Relaxed surfaces of Co9S8 (Fm-3m)

Miller indices refer to the conventional cell with roughly a = 9.9 Å. A slab's termination, or an adsorbate's site, needn't be the most stable one. Unless it was free, the lattice is the bulk crystal's, which may come from another functional.

A (111) slab (18 Co and 16 S atoms, net moment 0.4 μB), relaxed in r2SCAN with the first 14 atoms held:
34
Lattice="6.8733 0 0 -3.4367 5.9565 0 0 0 24.567" pbc="T T F"
Co 1.701 0.98 10.525
Co 5.172 0.98 10.525
Co 3.437 3.987 10.526
S 3.437 5.952 11.22
S -1.64 3.019 11.284
S 1.64 3.019 11.284
S 0 5.864 11.283
Co 3.437 1.981 11.943
Co 0 3.966 12.624
Co 3.437 5.95 13.305
S 3.437 1.979 14.027
S 0 2.068 13.965
S -1.64 4.912 13.964
S 1.64 4.912 13.964
Co 0 0.006 7.375
Co 3.437 1.982 7.722
S 0 3.938 8.328
S 3.437 4.054 8.338
S 1.652 0.957 8.35
S 5.222 0.957 8.35
Co -1.695 3 9.086
Co 1.695 3 9.086
Co 0 5.881 9.085
Co 1.706 0.977 14.732
Co 5.167 0.977 14.732
Co 3.437 3.979 14.728
Co 0 2.164 16.199
Co -1.553 4.86 16.198
Co 1.553 4.86 16.198
S 1.77 1.014 16.876
S 5.104 1.014 16.876
S 3.437 3.903 16.871
S 0 3.959 17.362
Co 3.437 5.946 17.511

A (111) slab (36 Co and 32 S atoms), relaxed in r2SCAN:
68
Lattice="6.8768 0 0 -0.007 11.907 0 0 0 25.2479" pbc="T T F"
Co 6.868 11.89 7.388
Co 6.866 8.011 7.715
S 3.431 9.925 7.667
Co 3.447 1.93 7.764
S 6.864 4.024 8.21
S 3.417 4.036 8.325
S 1.766 6.966 8.335
S 5.091 6.962 8.338
S 1.648 0.939 8.356
S 5.244 0.943 8.366
S 6.865 10.011 8.398
Co 5.213 3.026 9.044
Co 1.971 9.093 9.034
Co 4.883 9.089 9.036
Co 3.415 11.596 9.033
Co 1.631 3.032 9.054
Co 6.868 5.947 9.054
Co 1.76 0.998 10.518
Co 5.114 0.992 10.519
Co 3.43 3.97 10.506
Co 1.692 7.001 10.502
Co 5.172 7 10.503
Co 6.864 9.858 10.518
S 3.433 5.987 11.139
S 6.866 11.892 11.142
S 1.638 3.033 11.265
S 5.223 3.026 11.264
S 6.87 5.878 11.26
S 1.802 8.998 11.297
S 5.056 8.995 11.299
S 3.431 11.824 11.319
Co 3.433 2.012 11.983
Co 6.868 7.949 11.993
Co 6.871 3.959 12.575
Co 3.427 9.939 12.668
Co 3.43 5.949 13.251
Co 6.865 11.886 13.26
S 6.867 2.073 13.924
S 1.62 4.9 13.946
S 5.243 4.903 13.944
S 3.428 8.02 13.983
S 1.783 10.864 13.977
S 5.076 10.872 13.978
S 3.431 2.006 14.102
S 6.865 7.912 14.105
Co 1.668 0.991 14.725
Co 5.191 0.999 14.724
Co 3.435 4.04 14.725
Co 1.73 6.897 14.741
Co 5.126 6.898 14.74
Co 6.868 9.928 14.736
Co 0.006 2.3 16.21
Co 1.45 4.805 16.209
Co 5.416 4.809 16.207
Co 3.43 7.952 16.189
Co 1.792 10.865 16.189
Co 5.085 10.871 16.198
S 3.433 3.887 16.846
S 5.061 1.047 16.877
S 1.78 1.051 16.888
S 1.656 6.932 16.907
S 5.207 6.936 16.904
S 0.005 9.861 16.915
S 3.435 9.874 17.033
Co 6.858 0.06 17.479
Co 3.432 5.887 17.527
S 6.867 3.972 17.575
Co 3.43 2.007 17.855

A (110) slab (27 Co and 24 S atoms, net moment 0.7 μB), relaxed in r2SCAN:
51
Lattice="6.8768 0 0 0 9.7204 0 0 0 24.4916" pbc="T T F"
S 5.22 0 6.829
S 1.597 0 6.939
Co 3.415 1.239 7.027
Co 3.415 8.481 7.027
S 6.859 2.562 8.65
S 6.859 7.159 8.65
Co 5.193 1.276 8.686
Co 5.193 8.444 8.686
Co 1.649 1.271 8.751
S 3.414 2.621 8.772
S 3.414 7.099 8.772
Co 1.649 8.45 8.751
Co 3.41 4.86 9.069
S 5.213 0 10.529
Co 3.424 1.226 10.49
Co 6.869 3.617 10.463
S 1.766 4.86 10.492
S 5.091 4.86 10.466
Co 6.869 6.103 10.463
Co 3.424 8.494 10.49
S 1.632 0 10.564
Co 6.865 0 12.231
S 6.868 2.292 12.245
S 3.43 2.424 12.249
Co 5.173 3.619 12.236
Co 5.173 6.101 12.236
S 3.43 7.296 12.249
S 6.868 7.428 12.245
Co 1.689 3.619 12.259
Co 1.689 6.101 12.259
S 1.635 0 13.946
S 5.229 0 13.912
Co 3.433 1.218 14.002
Co 6.869 3.617 14.03
S 1.767 4.86 14.03
S 5.098 4.86 14.007
Co 6.869 6.104 14.03
Co 3.433 8.502 14.002
Co 3.442 4.86 15.443
Co 5.252 1.274 15.738
S 3.454 2.601 15.719
S 3.454 7.119 15.719
Co 5.252 8.446 15.738
Co 1.655 1.264 15.786
Co 1.655 8.456 15.786
S 0.023 2.589 15.862
S 0.023 7.132 15.862
Co 3.437 1.213 17.445
Co 3.437 8.507 17.445
S 5.263 0 17.579
S 1.632 0 17.658

A (331) slab (45 Co and 40 S atoms, net moment 0.4 μB), relaxed in r2SCAN with the first 36 atoms held:
85
Lattice="6.8768 0 0 3.4349 14.9805 0 0 0 26.8872" pbc="T T F"
Co 3.434 9.454 10.953
Co 6.871 7.105 11.472
Co 5.134 14.575 11.494
Co 8.606 14.575 11.495
S 1.791 5.897 11.696
S 5.074 5.896 11.694
S 6.87 13.297 11.796
S 3.431 13.404 11.77
Co 6.871 4.716 12.036
Co 6.87 11.039 12.328
Co 3.434 2.382 12.621
S 3.431 8.674 12.886
S 6.87 8.782 12.86
S 1.637 1.201 12.961
S 5.231 1.202 12.962
Co 1.729 7.503 13.162
Co 5.134 7.503 13.162
Co 6.868 14.974 13.184
Co 1.729 5.114 13.726
Co 5.134 5.114 13.725
Co 3.429 12.624 13.703
S 5.226 11.416 13.927
S 8.509 11.416 13.925
S 6.87 3.836 14.027
S 3.431 3.944 14.001
Co 3.429 10.235 14.267
Co 6.87 1.578 14.559
Co 6.868 7.902 14.852
S 6.866 14.194 15.117
S 3.428 14.301 15.092
S 1.789 6.721 15.193
S 5.072 6.721 15.192
Co 6.868 5.513 15.415
Co 5.164 13.023 15.393
Co 8.569 13.023 15.393
Co 3.429 3.164 15.934
Co 3.414 10.991 6.957
S 5.206 9.767 7.11
S 8.484 9.807 7.15
Co 3.41 8.656 7.567
S 6.862 12.859 7.827
Co 3.448 14.831 8.185
S 3.431 12.678 8.306
Co 5.364 11.489 8.591
Co 8.394 11.519 8.621
Co 5.2 9.007 9.198
Co 8.491 9.022 9.225
Co 3.438 1.563 9.28
S 1.633 0.39 9.473
S 5.237 0.383 9.456
S 3.413 7.712 9.531
S 6.848 7.745 9.493
Co 6.885 14.044 9.643
Co 3.424 5.571 10.304
Co 3.438 11.814 10.306
S 6.898 3.207 10.579
S 3.432 3.325 10.606
S 5.243 10.662 10.677
S 8.497 10.668 10.7
Co 1.697 2.025 10.911
Co 5.2 2.047 10.916
Co 5.196 10.581 15.972
Co 8.563 10.591 15.965
S 1.628 1.969 16.176
S 5.252 1.975 16.187
S 3.426 9.294 16.28
S 6.88 9.416 16.286
Co 3.444 0.799 16.548
Co 3.426 7.054 16.582
Co 3.433 13.525 17.205
S 3.434 4.932 17.319
S 5.218 12.23 17.403
S 8.52 12.226 17.405
Co 1.509 3.699 17.604
Co 5.304 3.692 17.625
S 6.846 5.205 17.566
Co 3.431 11.026 17.62
Co 1.574 1.168 18.304
Co 5.372 1.15 18.301
S 6.92 14.962 18.567
S 3.474 14.78 18.971
Co 3.423 4.09 19.311
S 1.612 2.935 19.729
S 5.23 2.918 19.706
Co 3.412 1.736 19.823

A (210) slab (45 Co and 40 S atoms, net moment 0.1 μB), relaxed in r2SCAN:
85
Lattice="9.7204 0 0 -4.8602 10.8699 0 0 0 27.2662" pbc="T T F"
S 5.122 10.271 6.909
Co -3.477 8.434 7.504
S 7.276 1.485 7.675
Co 3.865 8.613 7.691
S 4.925 6.67 7.874
Co 3.493 10.826 8.631
Co -3.38 10.651 8.783
S 4.833 3.338 9.121
S 2.268 8.846 9.142
S -2.15 8.809 9.228
Co 6.229 1.644 9.501
Co 0.064 8.821 9.524
Co 3.623 7.089 9.649
Co 6.173 7.073 9.683
Co 3.637 1.658 9.798
S 2.396 5.501 10.248
S -2.381 5.422 10.259
S 0.024 10.858 10.272
S 0.024 0.241 10.4
Co 3.588 3.88 10.84
Co 3.673 9.303 10.777
Co 6.081 3.829 10.851
Co -3.599 9.283 10.875
S 2.274 2.211 11.424
S 7.433 2.232 11.428
S 0.031 7.649 11.372
S 4.869 7.598 11.443
Co -0.006 2.142 11.638
Co 3.622 0.582 11.944
Co 6.099 0.634 11.912
Co -1.23 5.952 11.935
Co 1.242 5.957 11.94
S 2.436 9.822 12.447
S -0.009 4.232 12.49
S 4.858 4.474 12.562
S -2.395 9.795 12.556
Co 3.636 2.765 13.052
Co 6.109 2.773 13.096
Co -1.205 8.132 13.091
Co 1.267 8.169 13.084
S -0.007 1.085 13.608
S 4.864 1.075 13.642
S -2.553 6.52 13.62
S 2.549 6.511 13.631
Co 4.859 6.513 13.629
Co -1.269 4.864 14.168
Co 1.203 4.898 14.161
Co -3.64 10.267 14.2
Co 3.61 10.26 14.156
S 2.397 3.235 14.701
S 4.862 8.554 14.688
S 7.28 3.211 14.811
S 0.006 8.801 14.759
Co 8.481 1.528 15.34
Co 1.233 1.579 15.306
Co -1.246 7.076 15.315
Co 1.228 7.079 15.32
Co 4.862 0.021 15.613
S 4.846 5.429 15.804
S -2.275 10.821 15.823
S 2.284 10.801 15.821
S -0.035 5.38 15.882
Co 3.597 3.747 16.389
Co -3.587 9.147 16.41
Co 3.639 9.201 16.398
Co 6.041 3.729 16.483
S 4.834 1.919 16.849
S -0.027 2.172 16.98
S -2.375 7.543 17.033
S 2.369 7.617 17.006
Co 1.22 0.499 17.45
Co 6.102 5.948 17.608
Co 3.54 5.962 17.575
Co -0.067 4.207 17.731
Co 8.346 0.518 17.752
S 2.146 4.217 18.03
S 7.451 4.176 18.113
S 4.883 9.692 18.128
Co 3.39 2.38 18.472
Co 6.224 2.198 18.619
S 4.791 6.361 19.385
S 7.299 0.669 19.578
Co 5.851 4.415 19.561
Co 3.476 4.587 19.757
S 4.607 2.75 20.347
